Relaxed structures from a DFT study of a free-standing (100) film of 8 cation layers cut from anatase (I41/amd) TiO2; at +2% biaxial strain, bare

They can include metastable forms, forms that only their symmetry keeps from distorting, and reference structures, such as a clean host or a free molecule. Many lattices were held, and may come from another functional. Learned potentials proposed many of the starting structures, and made any amorphous part.

A bulk crystal (TiO2), relaxed in r2SCAN+rVV10 with the lattice of the film's plane held:
{"group": "Imma", "cell": {"a": 3.712, "b": 3.85, "c": 9.72}, "sites": [["O", "4e", 0, 0.25, 0.3312], ["O", "4e", 0, 0.25, 0.9197], ["Ti", "4e", 0, 0.25, 0.1212]]}

A film (32 O and 16 Ti atoms), relaxed in r2SCAN+rVV10:
48
Lattice="3.8502 0 0 0 9.7204 0 0 0 27.3" pbc="T T F"
O 1.924 0.398 6.985
O 3.849 2.03 6.984
O 1.924 4.256 7.117
O 3.849 7.893 7.117
Ti 1.924 2.429 7.292
Ti 3.85 9.719 7.292
Ti 1.925 4.877 8.844
Ti 3.85 7.271 8.845
O 3.85 5.301 8.903
O 1.925 6.847 8.903
O 1.925 2.723 9.037
O 0 9.424 9.038
O 1.925 4.396 10.817
O 0 7.751 10.818
O 1.925 0.425 10.933
O 0 2.002 10.932
Ti 0 0.045 10.968
Ti 1.926 2.382 10.967
Ti 1.925 4.893 12.629
Ti 0 7.254 12.63
O 0 5.295 12.667
O 1.925 6.852 12.668
O 1.926 2.851 12.756
O 0 9.297 12.757
O 1.926 4.437 14.542
O 0.001 7.711 14.543
O 1.926 0.435 14.632
O 0.001 1.992 14.632
Ti 0.001 0.033 14.67
Ti 1.926 2.394 14.669
Ti 1.926 4.905 16.331
Ti 0.001 7.242 16.332
O 0.001 5.286 16.367
O 1.926 6.862 16.367
O 1.926 2.891 16.481
O 0.001 9.257 16.482
O 1.927 4.564 18.261
O 0.002 7.584 18.262
O 1.927 0.441 18.397
O 0.002 1.987 18.396
Ti 0.002 0.017 18.455
Ti 1.927 2.411 18.455
Ti 1.928 4.859 20.007
Ti 0.002 7.289 20.008
O 1.927 3.033 20.182
O 0.002 9.116 20.183
O 0.003 5.258 20.314
O 1.928 6.89 20.316
